Relaxed structures from a DFT study of these cases:
- GeH4 adsorbed on amorphous HfO2 with 6.7 OH per nm²
- the reaction GeH4 → GeH3* + H* (with the H going to the surface's O) on amorphous HfO2 with 6.7 OH per nm²
- the reaction GeH4 → GeH3* + H* on amorphous HfO2 with 6.7 OH per nm²
- the reaction O-H* + GeH4 → O-GeH3* + H2 on amorphous HfO2 with 6.7 OH per nm²

They can include metastable forms and reference structures, such as a clean host or a free molecule. Learned potentials proposed many of the starting structures, and made any amorphous part.

A slab (GeH16Hf28O63), relaxed in r2SCAN+rVV10 with the first 49 atoms held:
108
Lattice="11.0452 0 0 -0.3012 10.8186 0 0 0 30" pbc="T T F"
H 3.936 6.808 6
O 4.146 7.474 6.655
H 0.503 1.544 7.021
H 2.618 3.776 7.006
O 1.034 0.885 7.479
O 1.971 3.436 7.627
H 6.892 8.544 7.691
O 1.544 9.102 7.87
O 9.528 8.735 8.066
Hf 3.057 7.979 8.209
H 4.377 10.627 8.22
O 2.018 6.307 8.3
O 4.565 9.685 8.312
O 6.901 8.256 8.61
Hf -0.088 9.996 8.558
O 10.165 4.413 8.75
Hf 2.333 1.742 8.914
O 4.261 1.958 8.916
Hf 1.026 4.792 8.981
H 6.879 6.044 8.958
O 9.872 0.572 9.287
O 6.962 5.309 9.578
O 7.57 2.533 9.751
Hf 8.725 8.243 9.782
O 1.72 0.124 9.932
Hf 5.617 9.168 10.042
O 1.548 3.061 10.13
Hf 8.717 4.309 10.109
O 3.958 7.954 10.117
Hf 5.618 2.347 10.356
O 9.403 6.454 10.39
O 10.53 9.066 10.431
O 5.564 0.263 10.567
Hf 8.797 1.012 10.78
O 7.66 9.826 10.836
O 0.983 5.385 10.872
O 5.046 4.194 10.951
O 6.887 7.56 10.973
O 9.74 2.813 11.216
Hf 6.206 5.764 11.69
O 1.466 8.172 11.661
Hf 0.732 10.249 11.7
Hf -0.152 6.857 11.828
Hf 0.517 3.438 11.92
O 7.726 4.499 11.956
O 4.279 2.08 12.061
O 6.846 1.814 12.203
Hf 3.387 7.977 12.179
O 5.192 9.052 12.168
O 9.958 0.183 12.272
O 4.156 6.143 12.344
O 0.98 1.502 12.371
O 10.272 5.037 12.614
O 2.777 10.201 12.574
Hf 5.146 0.314 12.661
Hf 4.006 3.95 12.779
O 9.436 8.091 12.834
Hf 7.381 8.695 12.757
O 2.034 4.023 13.147
O 6.761 6.904 13.468
O 6.692 10.463 13.499
Hf 7.422 3.156 13.595
O 5.782 4.376 13.559
O 0.432 9.915 13.736
Hf 10.755 1.075 14.005
O 0.462 6.78 13.958
O 8.836 1.778 14.293
O -0.034 3.177 14.329
O 3.062 8.146 14.274
O 3.879 2.749 14.546
O 4.46 0.12 14.569
Hf 10.221 5.111 14.587
O 8.288 4.727 14.835
Hf 10.143 8.637 14.779
Hf 2.257 10.15 14.767
H 5.679 5.062 14.866
O 7.92 8.762 14.878
O 6.473 1.932 14.995
O 1.565 1.201 15.068
Hf 1.988 3.266 15.13
Hf 7.822 0.21 15.162
O 3.097 5.195 15.166
Hf 7.464 6.728 15.411
Hf 1.975 6.911 15.354
O 9.571 10.549 15.391
O 9.526 6.837 15.623
O 5.762 5.511 15.782
O 0.985 8.663 15.87
Hf 4.703 1.608 15.998
O 0.668 4.998 16.114
O 3.37 0.034 16.719
O 6.429 0.156 16.721
O 3.052 3.099 16.897
Hf 4.194 4.822 16.914
H 6.469 3.321 17.038
O 5.54 3.152 17.226
O 2.867 6.556 17.24
O 6.94 7.46 17.173
H 5.949 10.139 17.171
H 2.696 0.267 17.367
H 9.774 4.45 17.835
Ge 0.108 5.111 17.844
H 6.299 7.036 17.759
H 3.02 7.067 18.039
H 0.031 6.583 18.198
H 1.112 4.323 18.666
O 4.803 5.618 18.659
H 5.362 5.099 19.241
